Relaxed crystal structures

Zr4O5N2 (I4cm), relaxed in HSE06:
{"group": "I4cm", "cell": {"a": 10.173, "c": 10.053}, "sites": [["Zr", "4a", 0, 0, 0], ["Zr", "4b", 0.5, 0, 0.0344], ["Zr", "8c", 0.229, 0.729, 0.0229], ["Zr", "16d", 0.0296, 0.2444, 0.2504], ["O", "8c", 0.122, 0.622, 0.1792], ["O", "16d", 0.1039, 0.1368, 0.626], ["O", "16d", 0.117, 0.149, 0.8804], ["N", "8c", 0.1106, 0.6106, 0.8911], ["N", "8c", 0.1365, 0.6365, 0.6128]]}

Sc2Zr5O13 (R3), relaxed in HSE06:
{"group": "R3", "cell": {"a": 9.542, "c": 17.319}, "sites": [["Sc", "3a", 0, 0, 0], ["Sc", "9b", 0.0393, 0.2645, 0.6655], ["Zr", "3a", 0, 0, 0.498], ["Zr", "9b", 0.0359, 0.2266, 0.1706], ["Zr", "9b", 0.1044, 0.7051, 0.9909], ["Zr", "9b", 0.1473, 0.7059, 0.4852], ["O", "3a", 0, 0, 0.1365], ["O", "3a", 0, 0, 0.8491], ["O", "9b", 0.0166, 0.8187, 0.4362], ["O", "9b", 0.0246, 0.1957, 0.2947], ["O", "9b", 0.0386, 0.2508, 0.7916], ["O", "9b", 0.0727, 0.2387, 0.0453], ["O", "9b", 0.1178, 0.7016, 0.8647], ["O", "9b", 0.1472, 0.4659, 0.2192], ["O", "9b", 0.1565, 0.6925, 0.3611], ["O", "9b", 0.1664, 0.7318, 0.6126]]}

Ba4Zr3O10 (I4/mmm), relaxed in HSE06:
{"group": "I4/mmm", "cell": {"a": 4.193, "c": 30.158}, "sites": [["Ba", "4e", 0, 0, 0.2963], ["Ba", "4e", 0, 0, 0.4311], ["Zr", "2a", 0, 0, 0], ["Zr", "4e", 0, 0, 0.1399], ["O", "4c", 0, 0.5, 0], ["O", "4e", 0, 0, 0.0695], ["O", "4e", 0, 0, 0.2088], ["O", "8g", 0, 0.5, 0.1391]]}

Sr4Zr3O10 (Pbca), relaxed in HSE06:
{"group": "Pbca", "cell": {"a": 5.804, "b": 5.824, "c": 29.035}, "sites": [["Sr", "8c", 0.0048, 0.0284, 0.43], ["Sr", "8c", 0.0105, 0.5295, 0.7939], ["Zr", "4a", 0, 0, 0], ["Zr", "8c", 0.0013, -0.0015, 0.1418], ["O", "8c", 0.0638, 0.5205, 0.2881], ["O", "8c", 0.0712, 0.5177, 0.5704], ["O", "8c", 0.2144, 0.7144, 0.9895], ["O", "8c", 0.2145, 0.7146, 0.1508], ["O", "8c", 0.2155, 0.7151, 0.8688]]}
